Relaxed crystal structures

CaMg2OsH8 (P-3m1), relaxed in r2SCAN:
{"group": "P-3m1", "cell": {"a": 4.605, "c": 6.298}, "sites": [["Ca", "1a", 0, 0, 0], ["Mg", "2d", "1/3", "2/3", 0.3632], ["Os", "1b", 0, 0, 0.5], ["H", "2d", "1/3", "2/3", 0.0636], ["H", "6i", 0.1683, 0.8317, 0.6631]]}

Mg2OsH6 (R-3), relaxed in r2SCAN:
{"group": "R-3", "cell": {"a": 4.702, "c": 11.509}, "sites": [["Os", "3a", 0, 0, 0], ["Mg", "6c", 0, 0, 0.25], ["H", "18f", 0.1902, 0.3369, 0.0844]]}

Mg2OsH6 (P-3m1), relaxed in r2SCAN:
{"group": "P-3m1", "cell": {"a": 4.622, "c": 5.168}, "sites": [["Os", "1a", 0, 0, 0], ["Mg", "2d", "1/3", "2/3", 0.8766], ["H", "6i", 0.1611, 0.8389, 0.2128]]}

Ca2OsH6 (P-3m1), relaxed in r2SCAN:
{"group": "P-3m1", "cell": {"a": 4.905, "c": 4.535}, "sites": [["Os", "1a", 0, 0, 0], ["Ca", "2d", "1/3", "2/3", 0.7626], ["H", "6i", 0.1634, 0.8366, 0.2249]]}

Mg3OsH8 (P-3m1), relaxed in r2SCAN:
{"group": "P-3m1", "cell": {"a": 4.66, "c": 5.587}, "sites": [["Mg", "1a", 0, 0, 0], ["Mg", "2d", "1/3", "2/3", 0.348], ["Os", "1b", 0, 0, 0.5], ["H", "2d", "1/3", "2/3", 0.0245], ["H", "6i", 0.1689, 0.8311, 0.6792]]}

Mg3OsH8 (C2), relaxed in r2SCAN:
{"group": "C2", "cell": {"a": 8.23, "b": 4.76, "c": 5.575, "beta": 90.51}, "sites": [["Mg", "2a", 0, 0, 0], ["Mg", "4c", 0.1697, 0.37, 0.3566], ["Os", "2b", 0, 0.8501, 0.5], ["H", "4c", 0.0906, 0.6055, 0.6755], ["H", "4c", 0.0975, 0.1038, 0.6588], ["H", "4c", 0.1551, 0.8421, 0.3024], ["H", "4c", 0.159, 0.2899, 0.0377]]}

MgOsH8 (I-42m), relaxed in r2SCAN:
{"group": "I-42m", "cell": {"a": 4.746, "c": 7.563}, "sites": [["Os", "2a", 0, 0, 0], ["Mg", "2b", 0, 0, 0.5], ["H", "8i", 0.1408, 0.1408, 0.1772], ["H", "8i", 0.2328, 0.2328, 0.9313]]}

CaOsH8 (P422), relaxed in r2SCAN:
{"group": "P422", "cell": {"a": 4.495, "c": 4.411}, "sites": [["Os", "1a", 0, 0, 0], ["Ca", "1d", 0.5, 0.5, 0.5], ["H", "8p", 0.2837, 0.1178, 0.2028]]}

Mg2OsH6 (R-3), relaxed in r2SCANh:
{"group": "R-3", "cell": {"a": 4.694, "c": 11.489}, "sites": [["Os", "3a", 0, 0, 0], ["Mg", "6c", 0, 0, 0.25], ["H", "18f", 0.19, 0.3369, 0.0844]]}
